Relaxed structures from a DFT study of the reaction SiF4(g) → SiF3* + F* (dissociative adsorption) at the two atoms of one dimer (bare Si and bare Si) on otherwise H-covered Si(001)-2×1

They can include metastable forms, forms that only their symmetry keeps from distorting, and reference structures, such as a clean host or a free molecule. Many lattices were held, and may come from another functional. Learned potentials proposed many of the starting structures, and made any amorphous part.

A slab (4 F, 46 H and 113 Si atoms), relaxed in r2SCAN+rVV10 with the first 64 atoms held:
163
Lattice="15.3748 0 0 0 15.3748 0 0 0 27.5" pbc="T T F"
H 1.922 0.789 6
H 5.766 0.789 6
H 9.609 0.789 6
H 13.453 0.789 6
H 1.922 3.055 6
H 5.766 3.055 6
H 9.609 3.055 6
H 13.453 3.055 6
H 1.922 4.633 6
H 5.766 4.633 6
H 9.609 4.633 6
H 13.453 4.633 6
H 1.922 6.899 6
H 5.766 6.899 6
H 9.609 6.899 6
H 13.453 6.899 6
H 1.922 8.476 6
H 5.766 8.476 6
H 9.609 8.476 6
H 13.453 8.476 6
H 1.922 10.742 6
H 5.766 10.742 6
H 9.609 10.742 6
H 13.453 10.742 6
H 1.922 12.32 6
H 5.766 12.32 6
H 9.609 12.32 6
H 13.453 12.32 6
H 1.922 14.586 6
H 5.766 14.586 6
H 9.609 14.586 6
H 13.453 14.586 6
Si 1.922 1.922 6.968
Si 5.766 1.922 6.968
Si 9.609 1.922 6.968
Si 13.453 1.922 6.968
Si 1.922 5.766 6.968
Si 5.766 5.766 6.968
Si 9.609 5.766 6.968
Si 13.453 5.766 6.968
Si 1.922 9.609 6.968
Si 5.766 9.609 6.968
Si 9.609 9.609 6.968
Si 13.453 9.609 6.968
Si 1.922 13.453 6.968
Si 5.766 13.453 6.968
Si 9.609 13.453 6.968
Si 13.453 13.453 6.968
Si 0 1.922 8.327
Si 3.844 1.922 8.327
Si 7.687 1.922 8.327
Si 11.531 1.922 8.327
Si 0 5.766 8.327
Si 3.844 5.766 8.327
Si 7.687 5.766 8.327
Si 11.531 5.766 8.327
Si 0 9.609 8.327
Si 3.844 9.609 8.327
Si 7.687 9.609 8.327
Si 11.531 9.609 8.327
Si 0 13.453 8.327
Si 3.844 13.453 8.327
Si 7.687 13.453 8.327
Si 11.531 13.453 8.327
Si 3.878 0 9.685
Si 7.656 0 9.685
Si 11.564 0 9.684
Si 15.343 0 9.682
Si 3.872 3.843 9.682
Si 7.647 3.841 9.676
Si 11.565 3.843 9.68
Si 15.337 3.845 9.685
Si 3.876 7.687 9.683
Si 7.663 7.687 9.687
Si 11.569 7.687 9.685
Si 15.341 7.687 9.684
Si 3.872 11.531 9.682
Si 7.648 11.534 9.676
Si 11.566 11.532 9.68
Si 15.338 11.53 9.685
Si 9.602 3.83 10.936
Si 9.603 11.545 10.935
Si 1.923 0 10.955
Si 9.61 0 10.959
Si 1.919 3.844 10.956
Si 1.922 7.687 10.956
Si 9.618 7.687 10.965
Si 1.919 11.531 10.956
Si 5.769 0 11.127
Si 13.455 0 11.121
Si 5.762 3.84 11.12
Si 13.449 3.848 11.131
Si 5.77 7.687 11.12
Si 13.456 7.687 11.13
Si 5.762 11.535 11.119
Si 13.449 11.526 11.131
Si 1.922 1.922 12.269
Si 9.612 1.923 12.268
Si 9.64 5.746 12.261
Si 1.921 5.766 12.27
Si 1.921 9.609 12.27
Si 9.642 9.629 12.259
Si 1.922 13.453 12.269
Si 9.612 13.451 12.268
Si 5.768 1.924 12.529
Si 13.454 1.921 12.522
Si 5.756 5.764 12.517
Si 13.443 5.77 12.538
Si 5.757 9.611 12.516
Si 13.443 9.605 12.538
Si 5.768 13.451 12.529
Si 13.454 13.454 12.522
Si 7.791 9.662 13.747
Si 0.11 1.922 13.762
Si 3.734 1.922 13.763
Si 7.803 1.924 13.766
Si 11.425 1.925 13.761
Si 7.788 5.712 13.751
Si 0.108 5.768 13.764
Si 3.732 5.765 13.766
Si 11.414 5.809 13.791
Si 0.108 9.607 13.764
Si 3.732 9.61 13.766
Si 11.415 9.564 13.791
Si 7.803 13.449 13.766
Si 11.426 13.45 13.76
Si 0.11 13.453 13.762
Si 3.734 13.453 13.763
Si 8.758 7.687 14.502
Si 0.717 0 14.98
Si 3.124 0 14.981
Si 8.411 -0.001 14.98
Si 10.818 0 14.975
Si 0.716 3.845 14.98
Si 3.123 3.842 14.982
Si 8.447 3.83 14.999
Si 10.851 3.854 14.983
Si 0.72 7.687 14.984
Si 3.127 7.687 14.983
Si 0.715 11.53 14.98
Si 3.123 11.533 14.981
Si 8.447 11.543 14.997
Si 10.851 11.52 14.982
Si 10.961 7.686 15.179
H 0.184 0 16.374
H 3.659 0 16.374
H 7.877 -0.001 16.374
H 11.351 0 16.37
H 0.184 3.842 16.375
H 3.659 3.844 16.375
H 11.368 3.837 16.383
H 7.892 3.856 16.384
H 0.19 7.687 16.379
H 3.668 7.688 16.374
H 0.184 11.532 16.375
H 3.657 11.534 16.375
H 7.892 11.515 16.382
H 11.37 11.54 16.381
F 7.629 7.816 17.206
F 9.446 6.4 18.311
F 9.615 8.975 18.333
Si 8.659 7.744 18.391
F 7.859 7.788 19.731

A slab (4 F, 46 H and 113 Si atoms), relaxed in r2SCAN+rVV10 with the first 64 atoms held:
163
Lattice="15.3748 0 0 0 15.3748 0 0 0 27.5" pbc="T T F"
H 1.922 0.789 6
H 5.766 0.789 6
H 9.609 0.789 6
H 13.453 0.789 6
H 1.922 3.055 6
H 5.766 3.055 6
H 9.609 3.055 6
H 13.453 3.055 6
H 1.922 4.633 6
H 5.766 4.633 6
H 9.609 4.633 6
H 13.453 4.633 6
H 1.922 6.899 6
H 5.766 6.899 6
H 9.609 6.899 6
H 13.453 6.899 6
H 1.922 8.476 6
H 5.766 8.476 6
H 9.609 8.476 6
H 13.453 8.476 6
H 1.922 10.742 6
H 5.766 10.742 6
H 9.609 10.742 6
H 13.453 10.742 6
H 1.922 12.32 6
H 5.766 12.32 6
H 9.609 12.32 6
H 13.453 12.32 6
H 1.922 14.586 6
H 5.766 14.586 6
H 9.609 14.586 6
H 13.453 14.586 6
Si 1.922 1.922 6.968
Si 5.766 1.922 6.968
Si 9.609 1.922 6.968
Si 13.453 1.922 6.968
Si 1.922 5.766 6.968
Si 5.766 5.766 6.968
Si 9.609 5.766 6.968
Si 13.453 5.766 6.968
Si 1.922 9.609 6.968
Si 5.766 9.609 6.968
Si 9.609 9.609 6.968
Si 13.453 9.609 6.968
Si 1.922 13.453 6.968
Si 5.766 13.453 6.968
Si 9.609 13.453 6.968
Si 13.453 13.453 6.968
Si 0 1.922 8.327
Si 3.844 1.922 8.327
Si 7.687 1.922 8.327
Si 11.531 1.922 8.327
Si 0 5.766 8.327
Si 3.844 5.766 8.327
Si 7.687 5.766 8.327
Si 11.531 5.766 8.327
Si 0 9.609 8.327
Si 3.844 9.609 8.327
Si 7.687 9.609 8.327
Si 11.531 9.609 8.327
Si 0 13.453 8.327
Si 3.844 13.453 8.327
Si 7.687 13.453 8.327
Si 11.531 13.453 8.327
Si 3.876 0 9.684
Si 7.654 0 9.684
Si 11.564 0 9.684
Si 15.342 0 9.683
Si 3.874 3.844 9.682
Si 7.651 3.843 9.681
Si 11.562 3.844 9.683
Si 15.342 3.843 9.682
Si 3.875 7.687 9.683
Si 7.652 7.688 9.682
Si 11.565 7.687 9.682
Si 15.343 7.687 9.682
Si 3.874 11.531 9.682
Si 7.652 11.531 9.682
Si 11.562 11.53 9.684
Si 15.343 11.531 9.682
Si 1.921 0 10.956
Si 9.609 0 10.956
Si 1.921 3.844 10.956
Si 9.605 3.843 10.953
Si 1.921 7.687 10.958
Si 9.609 7.688 10.951
Si 1.921 11.53 10.957
Si 9.605 11.532 10.954
Si 5.765 0 11.124
Si 13.453 0 11.123
Si 5.763 3.843 11.122
Si 13.454 3.842 11.121
Si 5.764 7.688 11.123
Si 13.455 7.687 11.122
Si 5.763 11.532 11.122
Si 13.454 11.533 11.121
Si 1.922 1.922 12.269
Si 9.609 1.923 12.27
Si 1.92 5.765 12.272
Si 9.608 5.767 12.265
Si 1.92 9.609 12.272
Si 9.609 9.608 12.267
Si 1.922 13.452 12.27
Si 9.609 13.453 12.27
Si 5.764 1.922 12.525
Si 13.454 1.922 12.524
Si 5.759 5.765 12.522
Si 13.463 5.763 12.52
Si 5.759 9.61 12.522
Si 13.463 9.611 12.52
Si 5.764 13.452 12.525
Si 13.454 13.453 12.525
Si 11.429 5.752 13.745
Si 11.43 9.624 13.746
Si 0.11 1.922 13.763
Si 3.733 1.923 13.763
Si 7.797 1.922 13.762
Si 11.422 1.923 13.762
Si 0.111 5.765 13.769
Si 3.73 5.765 13.766
Si 7.791 5.755 13.76
Si 0.111 9.608 13.769
Si 3.731 9.609 13.767
Si 7.791 9.62 13.761
Si 0.11 13.451 13.763
Si 3.733 13.452 13.764
Si 7.797 13.453 13.763
Si 11.422 13.453 13.762
Si 10.828 7.688 14.943
Si 0.717 0 14.98
Si 3.124 0 14.98
Si 8.405 0 14.981
Si 10.812 0 14.981
Si 0.715 3.842 14.987
Si 3.123 3.843 14.984
Si 8.409 3.84 14.985
Si 10.816 3.844 14.984
Si 0.715 7.687 14.99
Si 3.124 7.687 14.986
Si 8.412 7.687 14.956
Si 0.715 11.531 14.986
Si 3.123 11.532 14.984
Si 8.409 11.535 14.986
Si 10.816 11.532 14.985
H 0.183 -0.001 16.374
H 3.659 0 16.373
H 7.871 0 16.374
H 11.348 0.001 16.373
H 0.18 3.841 16.379
H 3.66 3.842 16.376
H 7.873 3.846 16.376
H 11.353 3.854 16.375
H 0.181 7.686 16.382
H 3.661 7.687 16.377
H 0.18 11.531 16.379
H 3.66 11.532 16.376
H 7.873 11.53 16.377
H 11.353 11.523 16.376
F 7.858 7.687 16.471
Si 11.801 7.687 17.05
F 12.732 6.419 17.253
F 12.737 8.95 17.259
F 10.765 7.689 18.243

A slab (4 F, 46 H and 113 Si atoms), relaxed in r2SCAN+rVV10 with the first 64 atoms held:
163
Lattice="15.3748 0 0 0 15.3748 0 0 0 27.5" pbc="T T F"
H 1.922 0.789 6
H 5.766 0.789 6
H 9.609 0.789 6
H 13.453 0.789 6
H 1.922 3.055 6
H 5.766 3.055 6
H 9.609 3.055 6
H 13.453 3.055 6
H 1.922 4.633 6
H 5.766 4.633 6
H 9.609 4.633 6
H 13.453 4.633 6
H 1.922 6.899 6
H 5.766 6.899 6
H 9.609 6.899 6
H 13.453 6.899 6
H 1.922 8.476 6
H 5.766 8.476 6
H 9.609 8.476 6
H 13.453 8.476 6
H 1.922 10.742 6
H 5.766 10.742 6
H 9.609 10.742 6
H 13.453 10.742 6
H 1.922 12.32 6
H 5.766 12.32 6
H 9.609 12.32 6
H 13.453 12.32 6
H 1.922 14.586 6
H 5.766 14.586 6
H 9.609 14.586 6
H 13.453 14.586 6
Si 1.922 1.922 6.968
Si 5.766 1.922 6.968
Si 9.609 1.922 6.968
Si 13.453 1.922 6.968
Si 1.922 5.766 6.968
Si 5.766 5.766 6.968
Si 9.609 5.766 6.968
Si 13.453 5.766 6.968
Si 1.922 9.609 6.968
Si 5.766 9.609 6.968
Si 9.609 9.609 6.968
Si 13.453 9.609 6.968
Si 1.922 13.453 6.968
Si 5.766 13.453 6.968
Si 9.609 13.453 6.968
Si 13.453 13.453 6.968
Si 0 1.922 8.327
Si 3.844 1.922 8.327
Si 7.687 1.922 8.327
Si 11.531 1.922 8.327
Si 0 5.766 8.327
Si 3.844 5.766 8.327
Si 7.687 5.766 8.327
Si 11.531 5.766 8.327
Si 0 9.609 8.327
Si 3.844 9.609 8.327
Si 7.687 9.609 8.327
Si 11.531 9.609 8.327
Si 0 13.453 8.327
Si 3.844 13.453 8.327
Si 7.687 13.453 8.327
Si 11.531 13.453 8.327
Si 3.874 0 9.682
Si 7.652 0 9.683
Si 11.561 0 9.683
Si 15.341 0 9.684
Si 3.881 3.845 9.686
Si 7.652 3.844 9.682
Si 11.57 3.841 9.674
Si 15.347 3.843 9.682
Si 3.878 7.687 9.685
Si 7.649 7.687 9.687
Si 11.554 7.687 9.687
Si 15.343 7.687 9.684
Si 3.881 11.53 9.685
Si 7.652 11.531 9.681
Si 11.569 11.534 9.674
Si 15.346 11.532 9.681
Si 9.617 3.832 10.936
Si 9.616 11.542 10.937
Si 1.921 0 10.956
Si 9.607 0 10.956
Si 1.925 3.845 10.956
Si 1.922 7.687 10.957
Si 9.601 7.687 10.968
Si 1.925 11.531 10.955
Si 5.762 0 11.122
Si 13.45 0 11.123
Si 13.455 3.838 11.115
Si 5.768 3.851 11.135
Si 5.762 7.686 11.136
Si 13.447 7.688 11.118
Si 5.768 11.525 11.133
Si 13.454 11.538 11.115
Si 1.921 1.923 12.269
Si 9.606 1.923 12.265
Si 9.58 5.746 12.264
Si 1.925 5.765 12.272
Si 1.922 9.61 12.27
Si 9.578 9.627 12.265
Si 1.921 13.453 12.27
Si 9.605 13.452 12.265
Si 5.762 1.922 12.524
Si 13.45 1.922 12.524
Si 5.773 5.77 12.549
Si 13.461 5.762 12.511
Si 5.772 9.604 12.544
Si 13.46 9.614 12.511
Si 5.762 13.454 12.523
Si 13.45 13.453 12.525
Si 0.107 1.922 13.759
Si 3.731 1.924 13.765
Si 7.794 1.926 13.758
Si 11.416 1.921 13.759
Si 11.435 5.709 13.751
Si 0.108 5.761 13.759
Si 3.732 5.766 13.776
Si 7.807 5.805 13.796
Si 0.107 9.614 13.759
Si 3.73 9.609 13.77
Si 7.803 9.573 13.795
Si 11.434 9.666 13.752
Si 0.107 13.453 13.761
Si 3.731 13.452 13.765
Si 7.793 13.452 13.758
Si 11.414 13.454 13.761
Si 10.488 7.687 14.518
Si 0.714 0.001 14.979
Si 3.121 0.001 14.98
Si 8.399 0.002 14.973
Si 10.805 0.001 14.978
Si 0.712 3.841 14.98
Si 3.119 3.843 14.987
Si 8.378 3.85 14.983
Si 10.781 3.823 14.995
Si 0.697 7.688 14.973
Si 3.1 7.689 14.981
Si 0.714 11.533 14.981
Si 3.121 11.531 14.985
Si 8.371 11.527 14.984
Si 10.776 11.551 14.996
Si 8.287 7.69 15.16
H 0.178 0.001 16.372
H 3.652 0.001 16.375
H 7.865 0.001 16.367
H 11.341 0.001 16.371
H 0.171 3.843 16.371
H 3.639 3.833 16.385
H 7.868 3.819 16.385
H 11.337 3.846 16.378
H 0.16 7.688 16.366
H 3.59 7.703 16.39
H 0.174 11.53 16.373
H 3.652 11.532 16.38
H 7.853 11.547 16.383
H 11.332 11.529 16.38
F 5.749 5.869 16.571
F 5.934 8.154 17.747
Si 6.032 6.605 17.924
F 7.439 6.201 18.466
F 4.948 6.152 18.957

A slab (4 F, 46 H and 113 Si atoms), relaxed in r2SCAN+rVV10 with the first 64 atoms held:
163
Lattice="15.3748 0 0 0 15.3748 0 0 0 27.5" pbc="T T F"
H 1.922 0.789 6
H 5.766 0.789 6
H 9.609 0.789 6
H 13.453 0.789 6
H 1.922 3.055 6
H 5.766 3.055 6
H 9.609 3.055 6
H 13.453 3.055 6
H 1.922 4.633 6
H 5.766 4.633 6
H 9.609 4.633 6
H 13.453 4.633 6
H 1.922 6.899 6
H 5.766 6.899 6
H 9.609 6.899 6
H 13.453 6.899 6
H 1.922 8.476 6
H 5.766 8.476 6
H 9.609 8.476 6
H 13.453 8.476 6
H 1.922 10.742 6
H 5.766 10.742 6
H 9.609 10.742 6
H 13.453 10.742 6
H 1.922 12.32 6
H 5.766 12.32 6
H 9.609 12.32 6
H 13.453 12.32 6
H 1.922 14.586 6
H 5.766 14.586 6
H 9.609 14.586 6
H 13.453 14.586 6
Si 1.922 1.922 6.968
Si 5.766 1.922 6.968
Si 9.609 1.922 6.968
Si 13.453 1.922 6.968
Si 1.922 5.766 6.968
Si 5.766 5.766 6.968
Si 9.609 5.766 6.968
Si 13.453 5.766 6.968
Si 1.922 9.609 6.968
Si 5.766 9.609 6.968
Si 9.609 9.609 6.968
Si 13.453 9.609 6.968
Si 1.922 13.453 6.968
Si 5.766 13.453 6.968
Si 9.609 13.453 6.968
Si 13.453 13.453 6.968
Si 0 1.922 8.327
Si 3.844 1.922 8.327
Si 7.687 1.922 8.327
Si 11.531 1.922 8.327
Si 0 5.766 8.327
Si 3.844 5.766 8.327
Si 7.687 5.766 8.327
Si 11.531 5.766 8.327
Si 0 9.609 8.327
Si 3.844 9.609 8.327
Si 7.687 9.609 8.327
Si 11.531 9.609 8.327
Si 0 13.453 8.327
Si 3.844 13.453 8.327
Si 7.687 13.453 8.327
Si 11.531 13.453 8.327
Si 3.875 0 9.682
Si 7.653 0 9.683
Si 11.562 0 9.683
Si 15.341 0 9.684
Si 3.882 3.845 9.686
Si 7.652 3.844 9.682
Si 11.57 3.841 9.674
Si 15.347 3.843 9.682
Si 3.879 7.687 9.685
Si 7.65 7.687 9.687
Si 11.555 7.687 9.686
Si 15.343 7.687 9.684
Si 3.881 11.53 9.685
Si 7.652 11.531 9.681
Si 11.57 11.534 9.674
Si 15.346 11.532 9.681
Si 9.617 3.833 10.937
Si 9.616 11.543 10.937
Si 1.921 0 10.955
Si 9.608 0 10.956
Si 1.925 3.844 10.955
Si 1.923 7.687 10.956
Si 9.602 7.687 10.967
Si 1.925 11.531 10.955
Si 5.763 0 11.122
Si 13.45 0 11.123
Si 13.455 3.838 11.116
Si 5.769 3.851 11.135
Si 5.763 7.686 11.135
Si 13.448 7.687 11.119
Si 5.769 11.526 11.133
Si 13.455 11.537 11.116
Si 1.922 1.922 12.268
Si 9.607 1.923 12.264
Si 9.58 5.748 12.264
Si 1.925 5.765 12.271
Si 1.924 9.61 12.269
Si 9.579 9.628 12.263
Si 1.922 13.452 12.269
Si 9.606 13.452 12.266
Si 5.763 1.922 12.523
Si 13.451 1.922 12.524
Si 5.775 5.77 12.549
Si 13.462 5.762 12.513
Si 5.775 9.604 12.543
Si 13.461 9.614 12.512
Si 5.763 13.454 12.523
Si 13.451 13.452 12.526
Si 0.108 1.921 13.759
Si 3.732 1.923 13.764
Si 7.795 1.925 13.757
Si 11.417 1.92 13.76
Si 11.435 5.709 13.752
Si 0.109 5.761 13.759
Si 3.732 5.767 13.773
Si 7.809 5.807 13.798
Si 0.109 9.613 13.759
Si 3.733 9.609 13.767
Si 7.805 9.572 13.795
Si 11.434 9.665 13.751
Si 0.109 13.453 13.761
Si 3.733 13.452 13.764
Si 7.793 13.452 13.76
Si 11.416 13.454 13.762
Si 10.487 7.688 14.521
Si 0.716 0 14.979
Si 3.123 0 14.98
Si 8.399 0.002 14.974
Si 10.806 0 14.979
Si 0.713 3.84 14.979
Si 3.119 3.842 14.985
Si 8.379 3.849 14.982
Si 10.782 3.823 14.995
Si 0.701 7.688 14.974
Si 3.105 7.689 14.98
Si 0.716 11.533 14.981
Si 3.123 11.531 14.984
Si 8.373 11.526 14.983
Si 10.778 11.55 14.996
Si 8.284 7.692 15.165
H 0.179 0.001 16.371
H 3.654 0 16.375
H 7.866 0.003 16.368
H 11.342 0.002 16.372
H 0.173 3.842 16.371
H 3.639 3.832 16.384
H 7.869 3.814 16.384
H 11.336 3.846 16.379
F 5.755 5.861 16.449
H 0.164 7.688 16.366
H 3.599 7.705 16.387
H 0.176 11.529 16.372
H 3.653 11.533 16.379
H 7.854 11.544 16.383
H 11.334 11.527 16.38
Si 6.023 6.428 17.885
F 5.897 7.983 17.903
F 7.439 5.99 18.375
F 4.944 5.826 18.842

A slab (4 F, 46 H and 113 Si atoms), relaxed in r2SCAN+rVV10 with the first 64 atoms held:
163
Lattice="15.3748 0 0 0 15.3748 0 0 0 27.5" pbc="T T F"
H 1.922 0.789 6
H 5.766 0.789 6
H 9.609 0.789 6
H 13.453 0.789 6
H 1.922 3.055 6
H 5.766 3.055 6
H 9.609 3.055 6
H 13.453 3.055 6
H 1.922 4.633 6
H 5.766 4.633 6
H 9.609 4.633 6
H 13.453 4.633 6
H 1.922 6.899 6
H 5.766 6.899 6
H 9.609 6.899 6
H 13.453 6.899 6
H 1.922 8.476 6
H 5.766 8.476 6
H 9.609 8.476 6
H 13.453 8.476 6
H 1.922 10.742 6
H 5.766 10.742 6
H 9.609 10.742 6
H 13.453 10.742 6
H 1.922 12.32 6
H 5.766 12.32 6
H 9.609 12.32 6
H 13.453 12.32 6
H 1.922 14.586 6
H 5.766 14.586 6
H 9.609 14.586 6
H 13.453 14.586 6
Si 1.922 1.922 6.968
Si 5.766 1.922 6.968
Si 9.609 1.922 6.968
Si 13.453 1.922 6.968
Si 1.922 5.766 6.968
Si 5.766 5.766 6.968
Si 9.609 5.766 6.968
Si 13.453 5.766 6.968
Si 1.922 9.609 6.968
Si 5.766 9.609 6.968
Si 9.609 9.609 6.968
Si 13.453 9.609 6.968
Si 1.922 13.453 6.968
Si 5.766 13.453 6.968
Si 9.609 13.453 6.968
Si 13.453 13.453 6.968
Si 0 1.922 8.327
Si 3.844 1.922 8.327
Si 7.687 1.922 8.327
Si 11.531 1.922 8.327
Si 0 5.766 8.327
Si 3.844 5.766 8.327
Si 7.687 5.766 8.327
Si 11.531 5.766 8.327
Si 0 9.609 8.327
Si 3.844 9.609 8.327
Si 7.687 9.609 8.327
Si 11.531 9.609 8.327
Si 0 13.453 8.327
Si 3.844 13.453 8.327
Si 7.687 13.453 8.327
Si 11.531 13.453 8.327
Si 3.875 0 9.681
Si 7.653 0 9.683
Si 11.562 0 9.683
Si 15.341 0 9.684
Si 3.881 3.845 9.685
Si 7.653 3.844 9.681
Si 11.57 3.841 9.676
Si 15.346 3.843 9.682
Si 3.878 7.687 9.684
Si 7.649 7.687 9.686
Si 11.554 7.688 9.687
Si 15.342 7.687 9.683
Si 3.881 11.529 9.685
Si 7.652 11.531 9.681
Si 11.57 11.533 9.676
Si 15.346 11.531 9.682
Si 9.617 3.834 10.939
Si 9.615 11.543 10.938
Si 1.921 0 10.955
Si 9.608 0.002 10.956
Si 1.925 3.844 10.956
Si 1.922 7.687 10.956
Si 9.6 7.69 10.967
Si 1.924 11.531 10.956
Si 5.762 0 11.12
Si 13.449 0.001 11.125
Si 5.769 3.848 11.131
Si 13.455 3.84 11.119
Si 5.762 7.688 11.132
Si 13.447 7.687 11.12
Si 5.769 11.525 11.132
Si 13.455 11.535 11.12
Si 1.922 1.922 12.269
Si 9.606 1.924 12.266
Si 1.923 5.765 12.27
Si 9.578 5.75 12.265
Si 1.922 9.609 12.27
Si 9.575 9.629 12.265
Si 1.921 13.453 12.269
Si 9.606 13.453 12.265
Si 5.763 1.921 12.521
Si 13.45 1.923 12.527
Si 5.774 5.769 12.539
Si 13.461 5.764 12.517
Si 5.775 9.605 12.541
Si 13.459 9.61 12.517
Si 5.762 13.454 12.521
Si 13.45 13.452 12.527
Si 0.109 1.921 13.762
Si 3.733 1.922 13.763
Si 7.792 1.924 13.758
Si 11.415 1.922 13.763
Si 11.432 5.712 13.756
Si 0.111 5.764 13.764
Si 3.734 5.767 13.765
Si 7.803 5.809 13.794
Si 0.11 9.609 13.764
Si 3.734 9.607 13.765
Si 7.803 9.564 13.8
Si 11.427 9.658 13.753
Si 0.108 13.453 13.762
Si 3.732 13.452 13.763
Si 7.793 13.45 13.754
Si 11.415 13.451 13.763
Si 10.463 7.684 14.518
Si 0.716 -0.001 14.98
Si 3.123 0 14.98
Si 8.397 -0.001 14.973
Si 10.804 -0.001 14.979
Si 0.718 3.841 14.981
Si 3.125 3.844 14.981
Si 10.775 3.825 14.996
Si 8.37 3.852 14.98
Si 0.714 7.687 14.982
Si 3.121 7.687 14.984
Si 0.716 11.532 14.981
Si 3.124 11.53 14.981
Si 8.365 11.526 14.983
Si 10.772 11.546 14.996
Si 8.255 7.683 15.187
H 0.181 0 16.373
H 3.655 0 16.374
H 11.338 0 16.373
H 0.181 3.842 16.374
H 3.656 3.842 16.376
H 7.853 3.83 16.38
H 11.329 3.851 16.381
H 0.175 7.686 16.373
H 3.65 7.687 16.379
H 0.179 11.531 16.374
H 3.655 11.533 16.376
H 11.335 11.525 16.379
H 7.839 11.563 16.377
H 7.863 15.372 16.366
F 11.408 8.137 17.382
F 9.443 9.698 17.891
Si 10.355 8.568 18.462
F 9.508 7.334 18.895
F 11.13 9.12 19.701
